Relaxed crystal structures

LiCoVO4 (Imma), relaxed in r2SCAN+U:
{"group": "Imma", "cell": {"a": 5.81, "b": 5.911, "c": 8.192}, "sites": [["Li", "4c", 0.25, 0.25, 0.25], ["Co", "4a", 0, 0, 0], ["V", "4e", 0, 0.25, 0.6242], ["O", "8h", 0, 0.0158, 0.7448], ["O", "8i", 0.2476, 0.25, 0.5011]]}

Ca2CoAlO5 (Ima2), relaxed in r2SCAN+U:
{"group": "Ima2", "cell": {"a": 14.449, "b": 5.554, "c": 5.225}, "sites": [["Ca", "8c", 0.1087, 0.0317, 0.492], ["Co", "4a", 0, 0, 0.0021], ["Al", "4b", 0.25, 0.9234, 0.9536], ["O", "8c", 0.9854, 0.2533, 0.2494], ["O", "8c", 0.1461, 0.0689, 0.0235], ["O", "4b", 0.25, 0.8585, 0.6172]]}

BeCoO2 (Pna21), relaxed in r2SCAN+U:
{"group": "Pna2_1", "cell": {"a": 5.056, "b": 6.022, "c": 4.757}, "sites": [["Be", "4a", 0.0704, 0.1254, 0], ["Co", "4a", 0.41, 0.123, 0.4921], ["O", "4a", 0.3887, 0.155, 0.9122], ["O", "4a", 0.0494, 0.0942, 0.343]]}

LiCo2AlO4 (P-42m), relaxed in r2SCAN+U:
{"group": "P-42m", "cell": {"a": 4.44, "c": 4.433}, "sites": [["Al", "1a", 0, 0, 0], ["Li", "1d", 0.5, 0.5, 0], ["Co", "2f", 0.5, 0, 0.5], ["O", "4n", 0.2318, 0.2318, 0.2297]]}

BeCoO2 (I-42d), relaxed in r2SCAN+U:
{"group": "I-42d", "cell": {"a": 4.271, "c": 7.894}, "sites": [["Co", "4a", 0, 0, 0], ["Be", "4b", 0, 0, 0.5], ["O", "8d", 0.3135, 0.25, 0.125]]}

Be2CoMnO4 (Pc), relaxed in r2SCAN+U:
{"group": "Pc", "cell": {"a": 4.814, "b": 6.098, "c": 5.071, "beta": 89.91}, "sites": [["Be", "2a", 0, 0.877, 0.07], ["Be", "2a", 0.5059, 0.6268, 0.9322], ["Co", "2a", 0.4974, 0.8751, 0.4094], ["Mn", "2a", 0.9976, 0.6295, 0.5875], ["O", "2a", 0.9108, 0.9122, 0.384], ["O", "2a", 0.3429, 0.8442, 0.0499], ["O", "2a", 0.4243, 0.5965, 0.6107], ["O", "2a", 0.8416, 0.6609, 0.9582]]}

Ca2CoAlO5 (P1), relaxed in r2SCAN+U:
{"group": "P1", "cell": {"a": 5.227, "b": 5.532, "c": 8.222, "alpha": 109.08, "beta": 108.19, "gamma": 90.99}, "sites": [["Ca", "1a", 0, 0, 0], ["Ca", "1a", 0.2176, 0.2818, 0.4393], ["Ca", "1a", 0.4938, 0.5603, 0.9978], ["Ca", "1a", 0.715, 0.7196, 0.4395], ["Co", "1a", 0.1158, 0.64, 0.2183], ["Co", "1a", 0.6169, 0.14, 0.2186], ["Al", "1a", 0.3222, 0.9662, 0.7223], ["Al", "1a", 0.8215, 0.3147, 0.7162], ["O", "1a", 0.2964, 0.7168, 0.522], ["O", "1a", 0.3478, 0.3875, 0.1916], ["O", "1a", 0.3771, 0.9149, 0.2451], ["O", "1a", 0.4859, 0.2503, 0.7197], ["O", "1a", 0.4933, 0.9359, 0.9333], ["O", "1a", 0.7816, 0.3459, 0.5051], ["O", "1a", 0.8523, 0.3721, 0.193], ["O", "1a", 0.8802, 0.8868, 0.2461], ["O", "1a", 0.985, 0.0331, 0.7191], ["O", "1a", 0.9963, 0.5659, 0.9172]]}

CoAlVO5 (C2/c), relaxed in r2SCAN+U:
{"group": "C2/c", "cell": {"a": 7.681, "b": 7.702, "c": 7.273, "beta": 123.55}, "sites": [["Co", "4b", 0, 0.5, 0], ["Al", "4c", 0.25, 0.25, 0], ["V", "4e", 0, 0.1283, 0.25], ["O", "4e", 0, 0.6631, 0.25], ["O", "8f", 0.0975, 0.2591, 0.1371], ["O", "8f", 0.8041, 0.9937, 0.0684]]}

CoVSiO5 (Cc), relaxed in r2SCAN+U:
{"group": "Cc", "cell": {"a": 7.477, "b": 7.551, "c": 7.376, "beta": 120.91}, "sites": [["Co", "4a", 0, 0.4957, 0], ["V", "4a", 0.2801, 0.2398, 0.0418], ["Si", "4a", 0.0005, 0.1228, 0.2598], ["O", "4a", -0.0017, 0.6603, 0.2605], ["O", "4a", 0.0814, 0.2504, 0.138], ["O", "4a", 0.9193, 0.2538, 0.3777], ["O", "4a", 0.8088, 0.9937, 0.1], ["O", "4a", 0.1958, 0.9981, 0.4207]]}
